Relaxed surfaces of TaPd3 (Pmmn)

Miller indices refer to the conventional cell with roughly a = 5.5 Å, b = 4.6 Å, c = 4.8 Å. A slab's termination, or an adsorbate's site, needn't be the most stable one. Unless it was free, the lattice is the bulk crystal's, which may come from another functional.

A (001) slab (18 Pd and 6 Ta atoms), relaxed in r2SCAN:
24
Lattice="4.5624 0 0 0 5.4879 0 0 0 27.8974" pbc="T T F"
Pd 1.141 0.012 7.52
Pd 1.141 2.732 7.52
Pd 3.422 4.116 8.238
Ta 3.422 1.372 8.428
Ta 1.141 4.116 9.811
Pd 1.141 1.372 9.891
Pd 3.422 2.749 10.714
Pd 3.422 5.483 10.714
Pd 1.141 2.747 12.314
Pd 1.141 5.484 12.314
Ta 3.422 1.372 13.195
Pd 3.422 4.116 13.187
Pd 1.141 1.372 14.71
Ta 1.141 4.116 14.702
Pd 3.422 0.003 15.583
Pd 3.422 2.74 15.583
Pd 1.141 0.005 17.184
Pd 1.141 2.739 17.184
Pd 3.422 4.116 18.006
Ta 3.422 1.372 18.086
Ta 1.141 4.116 19.469
Pd 1.141 1.372 19.659
Pd 3.422 2.756 20.377
Pd 3.422 5.476 20.377

A (010) slab (18 Pd and 6 Ta atoms), relaxed in r2SCAN:
24
Lattice="4.8621 0 0 0 5.4879 0 0 0 26.3061" pbc="T T F"
Pd 3.227 4.116 7.4
Pd 0.846 2.757 7.453
Pd 0.846 5.475 7.453
Ta 3.197 1.372 7.668
Ta 1.681 4.116 9.649
Pd 4.064 2.751 9.735
Pd 4.064 5.48 9.735
Pd 1.678 1.372 9.773
Ta 3.191 1.372 12.037
Pd 0.783 2.746 12.005
Pd 3.179 4.116 12.005
Pd 0.783 5.486 12.005
Pd 4.079 0.002 14.301
Pd 1.683 1.372 14.301
Pd 4.079 2.742 14.301
Ta 1.671 4.116 14.269
Pd 3.184 4.116 16.533
Pd 0.798 0.008 16.571
Pd 0.798 2.736 16.571
Ta 3.181 1.372 16.657
Ta 1.665 4.116 18.638
Pd 4.016 0.013 18.853
Pd 1.636 1.372 18.906
Pd 4.016 2.731 18.853

A (101) slab (18 Pd and 6 Ta atoms), relaxed in r2SCAN:
24
Lattice="4.5624 0 0 0 7.3319 0 0 0 25.1444" pbc="T T F"
Pd 3.422 0.082 7.5
Pd 1.141 5.843 7.757
Pd 3.422 2.718 8.345
Ta 1.141 1.08 8.716
Ta 3.422 5.365 9.257
Pd 1.141 3.75 9.484
Pd 3.422 0.662 10.199
Pd 1.141 6.368 10.427
Pd 3.422 3.317 11.079
Pd 1.141 1.707 11.364
Pd 3.422 5.921 11.959
Ta 1.141 4.304 12.221
Ta 3.422 1.262 12.924
Pd 1.141 6.976 13.186
Pd 3.422 3.859 13.78
Pd 1.141 2.248 14.065
Pd 3.422 6.529 14.717
Pd 1.141 4.904 14.946
Pd 3.422 1.816 15.661
Ta 1.141 0.2 15.887
Ta 3.422 4.485 16.429
Pd 1.141 2.847 16.8
Pd 3.422 7.054 17.388
Pd 1.141 5.483 17.644

A (012) slab (30 Pd and 10 Ta atoms), relaxed in r2SCAN:
40
Lattice="5.4879 0 0 0 10.3394 0 0 0 23.8116" pbc="T T F"
Pd 1.372 6.075 7.419
Pd 2.771 1.17 7.484
Pd 5.461 1.17 7.484
Pd 4.116 3.659 7.687
Ta 4.116 6.318 7.707
Pd 0.013 8.603 7.732
Pd 2.731 8.603 7.732
Ta 1.372 3.394 7.967
Pd 1.372 10.267 9.524
Pd 2.75 5.117 9.617
Pd 5.481 5.117 9.617
Ta 4.116 10.288 9.587
Ta 1.372 7.545 9.808
Pd 4.116 7.585 9.931
Pd 2.765 2.384 9.966
Pd 5.467 2.384 9.966
Pd 0.01 9.161 11.707
Pd 2.734 9.161 11.707
Pd 1.372 3.994 11.783
Ta 4.116 3.993 11.831
Ta 1.372 1.227 11.981
Pd 4.116 1.226 12.029
Pd 2.753 6.398 12.105
Pd 5.478 6.398 12.105
Pd 0.021 2.836 13.845
Pd 2.723 2.836 13.845
Pd 1.372 7.975 13.881
Ta 4.116 8.014 14.003
Pd 0.006 0.103 14.194
Pd 2.737 0.103 14.194
Ta 1.372 5.272 14.225
Pd 4.116 5.293 14.288
Ta 4.116 1.826 15.844
Pd 1.372 1.561 16.125
Pd 2.757 6.957 16.079
Pd 5.475 6.957 16.079
Ta 1.372 9.241 16.105
Pd 0.027 4.05 16.328
Pd 2.717 4.05 16.328
Pd 4.116 9.485 16.393
